Relaxed point defects in ScNbO4 (P2/c)

Each is one defect in a periodic cell, named by the atoms that it adds and removes. Nearby atoms may have rearranged, and its site needn't be the most stable one. Unless it was free, the lattice is the bulk crystal's, which may come from another functional.

One O vacancy (Nb16O63Sc16, charge +1, atomic moments summing to 0.6 μB), loosely relaxed in r2SCAN:
95
Lattice="9.6426 -5.6885 -0.0158 -9.6426 -5.6885 0.0158 0.1735 -5.6885 -10.1837" pbc="T T T"
O -3.297 -14.801 -9.874
O -3.324 -9.114 -9.861
O 1.506 -9.118 -9.878
O 1.292 -12.063 -9.743
O -3.503 -12 -9.721
O 6.106 -12.003 -9.729
O 1.316 -6.26 -9.727
Sc 0.052 -16.132 -8.854
Nb -2.235 -13.158 -8.914
Nb 2.626 -13.097 -8.882
Sc -4.661 -10.349 -8.888
Sc 0.155 -10.342 -8.907
Sc 4.992 -10.293 -8.916
Nb -2.292 -7.503 -8.918
Nb 2.558 -7.468 -8.914
O -5.818 -12.006 -8.084
O -0.986 -12 -8.087
O 3.851 -11.958 -8.072
O -1.009 -6.325 -8.082
O -1.204 -14.816 -7.952
O -6.08 -9.128 -8.007
O -1.214 -9.135 -7.954
O 3.615 -9.112 -7.955
O 1.43 -13.669 -7.417
O -3.371 -7.958 -7.32
O 1.452 -7.952 -7.339
O 6.298 -7.942 -7.346
O -3.563 -10.763 -7.168
O 1.285 -10.776 -7.193
O 6.086 -10.747 -7.186
O 1.249 -5.084 -7.19
Sc 0.12 -12.435 -6.364
Nb -7.138 -9.598 -6.368
Nb -2.296 -9.608 -6.356
Nb 2.524 -9.59 -6.363
Nb 7.339 -9.578 -6.365
Sc 4.938 -6.742 -6.377
Sc 0.107 -6.755 -6.346
Sc -4.68 -6.724 -6.329
O -5.867 -10.741 -5.559
O 3.79 -10.744 -5.551
O -1.041 -5.063 -5.557
O -1.032 -10.766 -5.55
O -1.252 -7.956 -5.405
O -6.088 -7.93 -5.433
O 3.547 -7.916 -5.427
O 8.392 -7.936 -5.415
O -8.233 -9.1 -4.799
O -3.402 -9.12 -4.772
O 1.421 -9.11 -4.777
O 6.237 -9.104 -4.785
O 1.223 -11.989 -4.633
O -3.596 -6.309 -4.616
O 1.209 -6.28 -4.642
O 6.031 -6.303 -4.643
Sc 4.926 -10.356 -3.841
Sc -4.759 -10.335 -3.82
Sc 0.067 -10.337 -3.82
Nb -7.157 -7.468 -3.815
Nb -2.333 -7.487 -3.806
Nb 7.291 -7.458 -3.822
Nb 2.459 -7.445 -3.838
Sc 0.058 -4.622 -3.831
O -1.083 -11.993 -2.994
O -5.919 -6.29 -2.977
O -1.082 -6.304 -3.02
O 3.727 -6.301 -3.006
O -6.114 -9.114 -2.862
O -1.292 -9.12 -2.862
O 3.576 -9.092 -2.908
O -1.305 -3.43 -2.862
O 1.395 -7.955 -2.23
O -3.43 -7.941 -2.212
O 6.2 -7.927 -2.227
O 1.381 -2.249 -2.246
O 1.14 -10.728 -2.06
O -3.654 -5.061 -2.068
O 1.17 -5.055 -2.098
O 5.981 -5.068 -2.09
Nb 2.524 -9.626 -1.375
Nb -2.388 -9.596 -1.277
Sc -4.793 -6.737 -1.254
Sc 0.027 -6.726 -1.299
Sc 4.827 -6.722 -1.282
Nb -2.379 -3.902 -1.271
Nb 2.433 -3.898 -1.281
Sc 0.03 -1.04 -1.272
O -1.126 -5.069 -0.455
O -1.133 -10.76 -0.443
O -5.953 -5.074 -0.408
O 3.677 -5.075 -0.442
O -1.282 -7.97 -0.3
O 3.406 -7.979 -0.322
O -1.337 -2.254 -0.308
O 3.484 -2.256 -0.319

One Sc vacancy (Nb16O64Sc15, charge -3), loosely relaxed in r2SCAN:
95
Lattice="9.6426 -5.6885 -0.0158 -9.6426 -5.6885 0.0158 0.1735 -5.6885 -10.1837" pbc="T T T"
O 1.551 -14.744 -9.913
O -3.303 -9.16 -9.868
O 1.517 -9.147 -9.85
O 6.099 -12.003 -9.751
O 6.325 -9.138 -9.849
O 1.401 -6.369 -9.798
O -3.522 -12.026 -9.701
O 1.3 -11.995 -9.718
Nb 2.543 -13.223 -8.951
Nb -2.241 -13.222 -8.876
Sc -4.656 -10.363 -8.902
Sc 4.958 -10.364 -8.924
Sc 0.15 -10.348 -8.914
Nb -2.249 -7.457 -8.922
Nb 2.552 -7.457 -8.905
O -5.796 -12.004 -8.075
O -0.997 -11.996 -8.108
O 3.824 -12.026 -8.125
O 3.605 -9.16 -7.957
O -6.023 -9.138 -7.976
O -1.215 -9.147 -7.976
O -1.098 -6.369 -8.028
O -1.25 -14.744 -7.912
O 1.506 -13.597 -7.286
O -3.38 -7.962 -7.326
O 1.453 -7.957 -7.319
O 6.238 -7.914 -7.306
O 1.243 -10.757 -7.18
O -3.554 -10.749 -7.16
O 6.057 -10.745 -7.194
O 1.35 -5.145 -7.066
Sc 0.099 -12.431 -6.38
Nb -7.158 -9.595 -6.39
Nb -2.296 -9.564 -6.373
Nb 2.508 -9.594 -6.376
Nb 7.376 -9.586 -6.432
Sc -4.722 -6.728 -6.38
Sc 0.105 -6.653 -6.431
Sc 4.917 -6.696 -6.349
O 3.77 -10.752 -5.552
O -1.04 -10.749 -5.567
O -5.835 -10.715 -5.534
O -1.041 -5.055 -5.52
O -6.046 -7.917 -5.363
O -1.25 -7.926 -5.426
O 3.559 -7.941 -5.432
O 8.395 -7.941 -5.426
O -3.391 -9.113 -4.775
O 1.42 -9.146 -4.773
O 6.245 -9.116 -4.777
O 1.211 -12.006 -4.658
O -8.217 -9.122 -4.742
O 1.187 -6.352 -4.597
O -3.605 -6.303 -4.645
O 6.041 -6.299 -4.624
Sc -4.757 -10.301 -3.813
Sc 0.051 -10.35 -3.822
Sc 4.886 -10.321 -3.83
Nb -7.17 -7.467 -3.804
Nb -2.345 -7.467 -3.823
Nb 2.48 -7.494 -3.819
Nb 7.292 -7.495 -3.838
Sc 0.078 -4.662 -3.821
O -1.058 -12.041 -3.045
O -5.909 -6.304 -2.982
O -1.083 -6.318 -2.984
O 3.731 -6.3 -3.034
O -6.125 -9.114 -2.853
O -1.298 -9.122 -2.886
O 3.526 -9.117 -2.88
O -1.292 -3.458 -2.869
O -3.468 -7.916 -2.263
O 1.377 -7.941 -2.231
O 6.213 -7.94 -2.224
O 1.378 -2.238 -2.217
O 1.17 -10.742 -2.122
O -3.643 -5.062 -2.09
O 1.169 -5.06 -2.075
O 5.962 -5.026 -2.108
Sc 0.03 -6.742 -1.261
Sc 4.854 -6.696 -1.307
Nb -2.38 -3.906 -1.265
Nb 2.424 -3.876 -1.269
Nb -2.357 -9.595 -1.236
Nb 2.395 -9.587 -1.224
Sc -4.792 -6.727 -1.246
Sc 0.024 -0.965 -1.211
O -1.222 -10.834 -0.578
O -1.115 -5.07 -0.462
O 3.682 -5.061 -0.482
O -1.378 -7.909 -0.356
O 3.535 -7.915 -0.351
O -5.929 -5.058 -0.448
O -1.324 -2.269 -0.323
O 3.509 -2.274 -0.316

One Sc vacancy (Nb16O64Sc15, charge -2, atomic moments summing to 0.8 μB), loosely relaxed in r2SCAN:
95
Lattice="9.6426 -5.6885 -0.0158 -9.6426 -5.6885 0.0158 0.1735 -5.6885 -10.1837" pbc="T T T"
O 1.552 -14.747 -9.905
O -3.303 -9.161 -9.87
O 1.521 -9.143 -9.854
O 6.095 -12.002 -9.75
O 6.334 -9.138 -9.842
O 1.412 -6.367 -9.796
O -3.519 -12.024 -9.711
O 1.295 -11.991 -9.721
Nb 2.544 -13.204 -8.955
Nb -2.241 -13.202 -8.876
Sc -4.65 -10.368 -8.905
Sc 4.952 -10.369 -8.921
Sc 0.151 -10.338 -8.913
Nb -2.253 -7.459 -8.927
Nb 2.556 -7.459 -8.9
O -5.792 -12.002 -8.075
O -0.994 -11.991 -8.105
O 3.821 -12.026 -8.115
O 3.605 -9.162 -7.955
O -6.03 -9.137 -7.982
O -1.218 -9.142 -7.971
O -1.109 -6.367 -8.03
O -1.247 -14.745 -7.918
O 1.5 -13.605 -7.291
O -3.392 -7.97 -7.331
O 1.455 -7.957 -7.318
O 6.244 -7.916 -7.315
O -3.552 -10.754 -7.164
O 1.243 -10.757 -7.18
O 6.055 -10.747 -7.193
O 1.344 -5.147 -7.068
Sc 0.1 -12.427 -6.374
Nb -7.165 -9.598 -6.379
Nb -2.295 -9.572 -6.369
Nb 2.51 -9.597 -6.375
Nb 7.367 -9.592 -6.427
Sc -4.72 -6.725 -6.369
Sc 0.099 -6.66 -6.436
Sc 4.922 -6.697 -6.349
O -1.041 -10.752 -5.562
O 3.77 -10.753 -5.549
O -5.835 -10.717 -5.539
O -1.044 -5.056 -5.526
O -6.05 -7.921 -5.367
O -1.253 -7.93 -5.427
O 3.561 -7.942 -5.427
O 8.393 -7.943 -5.43
O -3.394 -9.111 -4.777
O 1.42 -9.142 -4.769
O 6.243 -9.111 -4.785
O 1.212 -12.004 -4.654
O -8.219 -9.121 -4.744
O 1.183 -6.351 -4.604
O -3.603 -6.297 -4.642
O 6.044 -6.296 -4.624
Sc -4.758 -10.3 -3.814
Sc 0.051 -10.349 -3.82
Sc 4.884 -10.319 -3.83
Nb -7.167 -7.466 -3.803
Nb -2.349 -7.466 -3.823
Nb 2.473 -7.487 -3.818
Nb 7.298 -7.486 -3.84
Sc 0.079 -4.662 -3.822
O -1.054 -12.039 -3.038
O -5.912 -6.298 -2.984
O -1.084 -6.316 -2.988
O 3.728 -6.297 -3.035
O -6.122 -9.111 -2.851
O -1.296 -9.12 -2.884
O 3.527 -9.112 -2.873
O -1.292 -3.453 -2.874
O -3.464 -7.92 -2.259
O 1.378 -7.943 -2.227
O 6.211 -7.941 -2.231
O 1.38 -2.243 -2.217
O 1.173 -10.744 -2.116
O -3.642 -5.062 -2.093
O 1.169 -5.064 -2.079
O 5.963 -5.027 -2.104
Sc -4.794 -6.724 -1.257
Sc 0.028 -6.74 -1.267
Sc 4.849 -6.696 -1.309
Nb -2.382 -3.909 -1.266
Nb 2.424 -3.885 -1.272
Nb -2.349 -9.598 -1.247
Nb 2.403 -9.592 -1.229
Sc 0.031 -0.97 -1.205
O -1.216 -10.837 -0.575
O -1.115 -5.07 -0.462
O 3.68 -5.067 -0.478
O -1.373 -7.915 -0.352
O -5.926 -5.059 -0.449
O 3.529 -7.916 -0.344
O -1.326 -2.27 -0.325
O 3.521 -2.281 -0.312

One Nb vacancy (Nb15O64Sc16, charge -5), loosely relaxed in r2SCAN:
95
Lattice="9.6426 -5.6885 -0.0158 -9.6426 -5.6885 0.0158 0.1735 -5.6885 -10.1837" pbc="T T T"
O 1.372 -14.861 -9.962
O 1.274 -11.814 -9.887
O -3.27 -9.128 -9.86
O 6.312 -9.135 -9.856
O 1.489 -9.056 -9.846
O -3.545 -12.01 -9.718
O 6.162 -12.019 -9.738
O 1.286 -6.288 -9.711
Sc 0.246 -10.483 -8.989
Sc 0.168 -15.986 -8.871
Nb -2.301 -13.184 -8.902
Sc -4.681 -10.298 -8.944
Nb -2.213 -7.495 -8.915
Nb 2.564 -7.438 -8.916
Sc 4.881 -10.485 -8.843
O -5.799 -11.979 -8.104
O -1.032 -12.02 -8.096
O -0.969 -6.321 -8.099
O -1.246 -14.817 -7.957
O 3.859 -11.825 -7.951
O -1.184 -9.134 -7.976
O 3.635 -9.06 -7.986
O -5.885 -9.175 -7.854
O 1.487 -7.951 -7.339
O -3.312 -7.922 -7.321
O 6.274 -7.913 -7.287
O 1.234 -10.755 -7.169
O -3.533 -10.733 -7.201
O 1.297 -5.12 -7.192
O 1.323 -13.753 -7.09
O 6.128 -10.752 -7.148
Nb -7.15 -9.423 -6.507
Sc 0.117 -12.386 -6.386
Nb 2.577 -9.659 -6.441
Nb -2.267 -9.572 -6.385
Nb 7.322 -9.566 -6.352
Sc -4.806 -6.756 -6.44
Sc 0.161 -6.733 -6.373
Sc 4.88 -6.616 -6.357
O -1.018 -5.046 -5.583
O -5.882 -10.755 -5.517
O 3.775 -10.758 -5.486
O -1.035 -10.719 -5.517
O 3.592 -7.955 -5.486
O -1.258 -13.598 -5.403
O -1.24 -7.922 -5.423
O -6.053 -7.98 -5.322
O 1.43 -9.143 -4.883
O -3.389 -9.132 -4.779
O 6.245 -9.13 -4.744
O 1.206 -12.03 -4.619
O 1.204 -6.383 -4.639
O -3.597 -6.325 -4.621
O 6.036 -6.293 -4.643
O 1.488 -3.505 -4.628
Sc -4.84 -10.294 -3.861
Nb 2.533 -7.545 -3.855
Sc 4.864 -10.385 -3.802
Sc 0.15 -10.295 -3.771
Nb -7.222 -7.547 -3.776
Nb -2.345 -7.479 -3.817
Nb 7.299 -7.445 -3.832
Sc 0.087 -4.695 -3.85
O -1.082 -11.982 -3.004
O 3.463 -9.195 -3.021
O -5.893 -6.384 -2.993
O -1.093 -6.325 -3.011
O 3.749 -6.341 -3.028
O -1.301 -9.133 -2.855
O -1.293 -3.442 -2.905
O -6.122 -9.146 -2.748
O 1.363 -7.979 -2.31
O -3.447 -7.922 -2.209
O 6.213 -7.909 -2.246
O 1.176 -5.068 -2.167
O 1.361 -2.267 -2.162
O 1.192 -10.753 -2.115
O -3.673 -5.045 -2.05
O 5.99 -5.03 -2.131
Sc -4.849 -6.734 -1.259
Sc 4.838 -6.698 -1.262
Nb -2.369 -3.879 -1.297
Sc 0.074 -0.928 -1.288
Nb -2.421 -9.573 -1.247
Sc 0.118 -6.753 -1.193
Nb 2.374 -3.974 -1.204
Nb 2.462 -9.425 -1.124
O 3.63 -8.064 -0.562
O -1.175 -5.064 -0.5
O 3.722 -5.067 -0.48
O -1.154 -10.733 -0.432
O -5.984 -5.121 -0.438
O -1.32 -2.225 -0.362
O -1.374 -7.922 -0.311
O 3.466 -2.264 -0.31

One Nb vacancy (Nb15O64Sc16, charge -4, atomic moments summing to 0.8 μB), loosely relaxed in r2SCAN:
95
Lattice="9.6426 -5.6885 -0.0158 -9.6426 -5.6885 0.0158 0.1735 -5.6885 -10.1837" pbc="T T T"
O 1.359 -14.841 -9.97
O 1.299 -11.821 -9.885
O -3.269 -9.128 -9.862
O 6.314 -9.13 -9.858
O 1.497 -9.084 -9.848
O -3.542 -12.007 -9.723
O 6.14 -12.018 -9.717
O 1.29 -6.292 -9.713
Sc 0.199 -10.426 -8.968
Sc 0.169 -15.983 -8.873
Nb -2.309 -13.179 -8.893
Sc 4.923 -10.433 -8.861
Sc -4.683 -10.295 -8.943
Nb -2.208 -7.489 -8.923
Nb 2.565 -7.437 -8.916
O -5.803 -11.981 -8.103
O -1.008 -12.019 -8.12
O -0.972 -6.319 -8.094
O -1.246 -14.817 -7.954
O 3.832 -11.827 -7.955
O -1.187 -9.129 -7.972
O 3.631 -9.081 -7.984
O -5.873 -9.154 -7.845
O -3.309 -7.927 -7.322
O 1.481 -7.95 -7.343
O 6.272 -7.916 -7.291
O 1.23 -10.753 -7.192
O 6.119 -10.755 -7.151
O -3.528 -10.74 -7.203
O 1.297 -5.118 -7.193
O 1.332 -13.752 -7.089
Nb -7.147 -9.429 -6.505
Sc 0.115 -12.393 -6.388
Nb -2.274 -9.578 -6.375
Nb 2.548 -9.638 -6.43
Sc -4.769 -6.796 -6.411
Sc 0.159 -6.726 -6.365
Sc 4.881 -6.619 -6.355
Nb 7.329 -9.574 -6.349
O -1.015 -5.046 -5.563
O -5.879 -10.756 -5.516
O 3.777 -10.771 -5.543
O -1.033 -10.722 -5.526
O 3.587 -7.956 -5.483
O -1.242 -7.922 -5.419
O 8.382 -7.913 -5.423
O -6.045 -7.98 -5.321
O 1.418 -9.136 -4.879
O -3.39 -9.128 -4.778
O 6.244 -9.132 -4.749
O 1.209 -12.021 -4.631
O 1.206 -6.376 -4.627
O -3.601 -6.329 -4.633
O 6.037 -6.294 -4.64
O 1.495 -3.507 -4.623
Sc -4.834 -10.302 -3.862
Nb 2.537 -7.537 -3.851
Sc 4.854 -10.382 -3.82
Sc 0.145 -10.301 -3.771
Nb -7.225 -7.536 -3.782
Nb -2.346 -7.482 -3.817
Nb 7.299 -7.449 -3.832
Sc 0.1 -4.694 -3.829
O -1.082 -11.984 -3.007
O 3.457 -9.196 -3.024
O -5.895 -6.376 -3.005
O -1.089 -6.329 -3
O 3.745 -6.334 -3.017
O -1.3 -9.129 -2.855
O -1.289 -3.444 -2.899
O -6.107 -9.136 -2.755
O 1.355 -7.98 -2.312
O -3.446 -7.922 -2.212
O 6.217 -7.913 -2.241
O 1.368 -2.267 -2.165
O 1.189 -10.755 -2.116
O 1.176 -5.083 -2.102
O -3.673 -5.045 -2.069
O 5.987 -5.034 -2.124
Nb -2.417 -9.58 -1.256
Sc -4.847 -6.725 -1.267
Sc 4.84 -6.706 -1.26
Nb -2.375 -3.885 -1.299
Sc 0.073 -0.93 -1.292
Sc 0.073 -6.799 -1.229
Nb 2.409 -3.948 -1.22
Nb 2.459 -9.431 -1.126
O 3.621 -8.063 -0.562
O -1.164 -5.069 -0.497
O 3.723 -5.065 -0.46
O -1.16 -10.739 -0.43
O -5.985 -5.119 -0.437
O -1.317 -2.229 -0.356
O -1.378 -7.928 -0.31
O 3.474 -2.261 -0.306

One interstitial O atom (Nb16O65Sc16, charge -2), loosely relaxed in r2SCAN:
97
Lattice="9.6426 -5.6885 -0.0158 -9.6426 -5.6885 0.0158 0.1735 -5.6885 -10.1837" pbc="T T T"
O 1.545 -14.858 -9.881
O -3.267 -14.843 -9.899
O 1.525 -9.151 -9.907
O -3.31 -9.155 -9.801
O 1.286 -6.38 -9.787
O -3.481 -12.036 -9.73
O 1.33 -12.017 -9.727
O 6.088 -12.017 -9.734
Sc 0.155 -16.063 -8.938
Nb -2.168 -13.186 -8.95
Nb 2.59 -13.207 -8.929
Sc -4.674 -10.43 -8.852
Sc 0.181 -10.305 -8.878
Sc 4.986 -10.313 -8.933
Nb 2.563 -7.478 -8.938
Nb -2.315 -7.451 -8.816
O -5.782 -12.08 -8.062
O -0.939 -12.004 -8.109
O 3.833 -12.015 -8.108
O -0.986 -6.333 -8.108
O -1.198 -14.843 -7.972
O -6.015 -9.158 -7.951
O 3.618 -9.154 -7.947
O -1.241 -9.141 -7.926
O 6.332 -7.965 -7.465
O 1.422 -8 -7.397
O 1.487 -13.655 -7.337
O 1.349 -5.117 -7.25
O 1.287 -10.759 -7.175
O 6.094 -10.742 -7.178
O -3.389 -7.953 -7.244
O -3.541 -10.806 -7.14
Sc 0.169 -12.408 -6.381
Sc 0.132 -6.722 -6.37
Nb -7.128 -9.621 -6.327
Nb -2.308 -9.622 -6.332
Nb 2.526 -9.569 -6.338
Nb 7.292 -9.521 -6.302
Sc 5.022 -6.877 -6.271
Sc -4.728 -6.67 -6.336
O -0.904 -5.06 -5.78
O -0.993 -10.736 -5.573
O -1.24 -13.557 -5.479
O -5.84 -10.765 -5.543
O 3.824 -10.677 -5.511
O 3.351 -7.82 -5.498
O -6.056 -7.934 -5.421
O -1.254 -7.924 -5.407
O 5.736 -8.606 -5.213
O -8.238 -9.128 -4.768
O -3.396 -9.104 -4.752
O 1.382 -9.125 -4.758
O 1.249 -12.007 -4.636
O -3.602 -6.296 -4.62
O 1.139 -6.271 -4.586
O 6.123 -6.223 -4.582
O -2.299 -4.035 -4.16
Nb 7.283 -7.615 -3.861
Sc -0.175 -4.549 -3.878
Sc -4.721 -10.367 -3.832
Sc 0.048 -10.387 -3.801
Sc 5.134 -10.168 -3.843
Nb -2.34 -7.473 -3.818
Nb -7.088 -7.444 -3.804
Nb 2.399 -7.448 -3.822
O -1.139 -11.984 -3.065
O -5.84 -6.275 -3.022
O -1.106 -6.28 -2.988
O 3.721 -6.326 -3.025
O -6.079 -9.125 -2.887
O -1.287 -9.119 -2.89
O 3.535 -9.135 -2.907
O -0.979 -3.091 -2.449
O 6.136 -8.032 -2.276
O 1.365 -7.957 -2.208
O -3.424 -7.944 -2.225
O 1.519 -2.196 -2.203
O 1.171 -10.79 -2.092
O 5.981 -5.079 -2.081
O 1.143 -5.018 -2.134
O -3.62 -5.046 -2.003
Sc -0.076 -1.215 -1.374
Nb -2.361 -9.628 -1.295
Nb 2.452 -9.636 -1.322
Sc -4.777 -6.721 -1.27
Sc 0.049 -6.68 -1.283
Sc 4.83 -6.736 -1.302
Nb 2.441 -3.91 -1.326
Nb -2.36 -3.863 -1.182
O -1.124 -10.808 -0.493
O 3.699 -5.074 -0.481
O -1.271 -7.981 -0.365
O -5.946 -5.091 -0.431
O -1.119 -5.081 -0.41
O 3.497 -7.961 -0.349
O 3.529 -2.284 -0.315
O -1.381 -2.25 -0.17

One interstitial O atom (Nb16O65Sc16, charge -1, atomic moments summing to 0.9 μB), loosely relaxed in r2SCAN:
97
Lattice="9.6426 -5.6885 -0.0158 -9.6426 -5.6885 0.0158 0.1735 -5.6885 -10.1837" pbc="T T T"
O -3.27 -14.832 -9.893
O 1.535 -14.845 -9.876
O 1.522 -9.143 -9.899
O -3.295 -9.148 -9.818
O 1.295 -6.363 -9.771
O -3.492 -12.022 -9.726
O 1.323 -12.011 -9.738
O 6.104 -12.011 -9.737
Nb -2.193 -13.17 -8.953
Sc 0.161 -16.062 -8.935
Nb 2.579 -13.19 -8.928
Sc -4.666 -10.392 -8.873
Sc 0.176 -10.321 -8.889
Sc 4.988 -10.318 -8.935
Nb 2.571 -7.479 -8.927
Nb -2.292 -7.457 -8.844
O -5.785 -12.053 -8.064
O -0.951 -12.013 -8.099
O 3.831 -12.008 -8.115
O -0.979 -6.33 -8.101
O -1.205 -14.847 -7.959
O -6.015 -9.144 -7.95
O 3.621 -9.148 -7.952
O -1.221 -9.138 -7.932
O 1.443 -7.981 -7.374
O 6.321 -7.953 -7.444
O 1.484 -13.646 -7.331
O -3.374 -7.956 -7.27
O -3.544 -10.791 -7.154
O 1.277 -10.763 -7.175
O 6.106 -10.763 -7.197
O 1.329 -5.102 -7.234
Sc 0.148 -12.417 -6.37
Nb 2.527 -9.583 -6.351
Nb 7.317 -9.554 -6.352
Sc -4.723 -6.696 -6.354
Sc 0.135 -6.728 -6.368
Nb -7.116 -9.614 -6.343
Nb -2.297 -9.613 -6.344
Sc 4.997 -6.82 -6.32
O -0.927 -5.057 -5.709
O -1.006 -10.747 -5.559
O -5.836 -10.763 -5.55
O 3.792 -10.727 -5.527
O 3.426 -7.854 -5.479
O -1.263 -13.588 -5.448
O -6.05 -7.944 -5.412
O -1.245 -7.929 -5.408
O 5.733 -8.752 -5.221
O -8.219 -9.122 -4.765
O -3.386 -9.111 -4.759
O 1.4 -9.12 -4.768
O 1.236 -12.01 -4.63
O -3.602 -6.308 -4.635
O 1.176 -6.277 -4.603
O 6.095 -6.241 -4.611
O -2.5 -3.94 -4.129
Sc -0.063 -4.568 -3.86
Sc 0.067 -10.361 -3.809
Sc -4.732 -10.344 -3.827
Sc 5.025 -10.266 -3.815
Nb -7.102 -7.451 -3.81
Nb -2.338 -7.473 -3.822
Nb 2.431 -7.455 -3.821
Nb 7.285 -7.531 -3.836
O -1.119 -11.99 -3.035
O -5.846 -6.279 -3.018
O -1.112 -6.253 -3.008
O 3.737 -6.321 -3.024
O -6.079 -9.118 -2.872
O -1.277 -9.111 -2.883
O 3.533 -9.132 -2.894
O -0.99 -3.198 -2.528
O 6.175 -7.987 -2.253
O -3.421 -7.94 -2.228
O 1.372 -7.95 -2.219
O 1.505 -2.204 -2.205
O 1.169 -10.782 -2.089
O 5.993 -5.072 -2.094
O 1.166 -5.035 -2.134
O -3.645 -5.056 -1.992
Nb -2.36 -9.618 -1.291
Nb 2.445 -9.625 -1.303
Sc -4.783 -6.733 -1.265
Sc 0.04 -6.689 -1.292
Sc 4.836 -6.73 -1.292
Nb 2.442 -3.907 -1.308
Sc -0.03 -1.173 -1.335
Nb -2.357 -3.881 -1.21
O -1.117 -10.798 -0.487
O 3.705 -5.071 -0.479
O -1.281 -7.971 -0.354
O -5.955 -5.091 -0.431
O -1.126 -5.09 -0.413
O 3.496 -7.958 -0.34
O 3.525 -2.282 -0.306
O -1.362 -2.252 -0.211

One interstitial O atom (Nb16O65Sc16, charge -3, atomic moments summing to 0.9 μB), loosely relaxed in r2SCAN:
97
Lattice="9.6426 -5.6885 -0.0158 -9.6426 -5.6885 0.0158 0.1735 -5.6885 -10.1837" pbc="T T T"
O 1.537 -14.86 -9.873
O -3.269 -14.845 -9.91
O 1.527 -9.153 -9.907
O -3.324 -9.148 -9.798
O 1.286 -6.384 -9.786
O -3.487 -12.046 -9.727
O 1.329 -12.018 -9.725
O 6.088 -12.014 -9.73
Nb -2.168 -13.196 -8.956
Sc 0.148 -16.076 -8.933
Nb 2.584 -13.208 -8.927
Sc -4.66 -10.423 -8.871
Sc 0.158 -10.304 -8.9
Sc 5 -10.313 -8.919
Nb 2.568 -7.478 -8.936
Nb -2.322 -7.474 -8.822
O -5.783 -12.08 -8.06
O -0.945 -12.01 -8.112
O 3.83 -12.018 -8.109
O -0.986 -6.349 -8.106
O -1.208 -14.852 -7.999
O -6.017 -9.163 -7.957
O 3.614 -9.156 -7.948
O -1.245 -9.149 -7.911
O 6.323 -7.968 -7.47
O 1.422 -7.991 -7.389
O 1.485 -13.655 -7.333
O -3.543 -10.806 -7.154
O 1.281 -10.751 -7.186
O 6.087 -10.74 -7.178
O -3.394 -7.959 -7.237
O 1.348 -5.115 -7.247
Sc 0.161 -12.406 -6.384
Sc 0.125 -6.719 -6.368
Nb -7.119 -9.621 -6.331
Nb -2.318 -9.632 -6.325
Nb 2.519 -9.57 -6.338
Nb 7.299 -9.496 -6.285
Sc 5.034 -6.879 -6.258
Sc -4.717 -6.655 -6.34
O -0.903 -5.051 -5.775
O -0.988 -10.735 -5.573
O -1.226 -13.574 -5.508
O -5.838 -10.768 -5.546
O 3.818 -10.677 -5.512
O 3.351 -7.82 -5.497
O -6.051 -7.934 -5.434
O -1.257 -7.923 -5.408
O 5.732 -8.608 -5.195
O -8.227 -9.133 -4.768
O 1.38 -9.129 -4.753
O -3.4 -9.095 -4.749
O 1.251 -12.013 -4.64
O -3.604 -6.296 -4.617
O 1.139 -6.274 -4.585
O 6.143 -6.199 -4.611
O -2.299 -4.04 -4.118
Sc -0.173 -4.535 -3.875
Sc -4.706 -10.391 -3.837
Sc 0.041 -10.403 -3.796
Sc 5.137 -10.185 -3.826
Nb 7.287 -7.641 -3.84
Nb -7.085 -7.453 -3.812
Nb -2.338 -7.472 -3.816
Nb 2.399 -7.452 -3.821
O -1.142 -11.952 -3.049
O -5.841 -6.279 -3.033
O -1.106 -6.271 -2.994
O 3.724 -6.333 -3.025
O -6.072 -9.131 -2.894
O -1.28 -9.108 -2.892
O 3.529 -9.139 -2.905
O -0.927 -3.054 -2.458
O -3.425 -7.95 -2.228
O 1.363 -7.953 -2.204
O 6.127 -8.008 -2.244
O 1.536 -2.186 -2.201
O 1.17 -10.79 -2.089
O 5.977 -5.079 -2.079
O 1.154 -5.015 -2.138
O -3.664 -5.062 -1.987
Sc -0.084 -1.22 -1.385
Nb -2.356 -9.633 -1.302
Nb 2.446 -9.631 -1.32
Sc -4.77 -6.711 -1.279
Sc 0.04 -6.664 -1.282
Sc 4.831 -6.734 -1.288
Nb 2.449 -3.904 -1.325
Nb -2.35 -3.84 -1.224
O -1.125 -10.807 -0.486
O 3.7 -5.067 -0.475
O -1.273 -7.981 -0.377
O -5.963 -5.094 -0.428
O -1.1 -5.088 -0.426
O 3.489 -7.959 -0.347
O 3.53 -2.282 -0.313
O -1.369 -2.258 -0.16
